Relaxed surfaces of CsSb (P21/c)

Miller indices refer to the conventional cell with roughly a = 7.7 Å, b = 7.3 Å, c = 14.3 Å, beta = 113.5°. A slab's termination, or an adsorbate's site, needn't be the most stable one. Unless it was free, the lattice is the bulk crystal's, which may come from another functional.

A (100) slab (16 Cs and 16 Sb atoms), relaxed in r2SCAN+rVV10:
32
Lattice="7.3233 0 0 0 14.3434 0 0 0 27.4522" pbc="T T F"
Cs 2.916 0.091 8.127
Cs 0.746 7.262 8.127
Cs 4.826 4.468 8.437
Cs 6.159 11.639 8.437
Sb 6.62 1.157 9.005
Sb 4.365 8.329 9.005
Sb 1.218 3.297 9.104
Sb 2.443 10.469 9.104
Sb 4.889 0.924 11.281
Sb 6.096 8.095 11.281
Sb 2.94 3.056 11.373
Sb 0.722 10.228 11.373
Cs 2.431 6.871 12.028
Cs 1.231 14.042 12.028
Cs 6.59 4.209 12.261
Cs 4.396 11.38 12.261
Cs 2.928 2.963 15.191
Cs 0.734 10.135 15.191
Cs 6.092 0.301 15.424
Cs 4.893 7.473 15.424
Sb 6.602 4.115 16.079
Sb 4.383 11.287 16.079
Sb 1.227 6.248 16.171
Sb 2.434 13.42 16.171
Sb 4.88 3.874 18.348
Sb 6.105 11.046 18.348
Sb 2.958 6.015 18.447
Sb 0.703 13.186 18.447
Cs 1.164 2.704 19.015
Cs 2.498 9.876 19.015
Cs 6.577 7.081 19.325
Cs 4.408 14.253 19.325

A (001) slab (8 Cs and 8 Sb atoms), relaxed in r2SCAN+rVV10:
16
Lattice="7.3233 0 0 0 7.5928 0 0 0 28.8379" pbc="T T F"
Cs 6.238 6.83 8.452
Sb 2.496 7.297 9.655
Cs 4.17 3.087 9.928
Sb 0.651 1.769 10.513
Sb 4.352 6.517 11.685
Cs 0.682 5.222 12.309
Sb 6.096 1.022 12.565
Cs 2.384 1.198 13.944
Cs 4.939 4.377 14.894
Sb 1.227 4.552 16.272
Cs 6.641 0.352 16.529
Sb 2.971 6.65 17.153
Sb 6.673 3.806 18.325
Cs 3.153 2.487 18.91
Sb 4.827 5.87 19.183
Cs 1.085 6.337 20.386

A (10-2) slab (16 Cs and 16 Sb atoms), relaxed in r2SCAN+rVV10:
32
Lattice="7.3233 0 0 0 16.3414 0 0 0 28.2392" pbc="T T F"
Cs 3.295 4.857 8.32
Cs 0.366 13.027 8.32
Sb 6.904 4.56 9.586
Sb 4.081 12.731 9.586
Cs 1.497 1.234 10.094
Cs 2.164 9.404 10.094
Sb 5.109 2.549 10.612
Sb 5.876 10.72 10.612
Sb 1.456 5.647 11.485
Sb 2.206 13.818 11.485
Cs 5.082 6.859 12.133
Cs 5.903 15.03 12.133
Sb 3.182 3.604 12.5
Sb 0.479 11.775 12.5
Cs 6.769 3.414 13.863
Cs 4.216 11.585 13.863
Cs 3.107 0.291 14.376
Cs 0.554 8.462 14.376
Sb 6.844 0.101 15.739
Sb 4.141 8.271 15.739
Cs 2.241 5.016 16.106
Cs 1.42 13.187 16.106
Sb 5.867 6.229 16.754
Sb 5.118 14.399 16.754
Sb 1.447 1.156 17.627
Sb 2.214 9.327 17.627
Cs 5.159 2.471 18.145
Cs 5.826 10.642 18.145
Sb 0.419 7.315 18.653
Sb 3.242 15.486 18.653
Cs 4.028 7.019 19.919
Cs 6.957 15.19 19.919
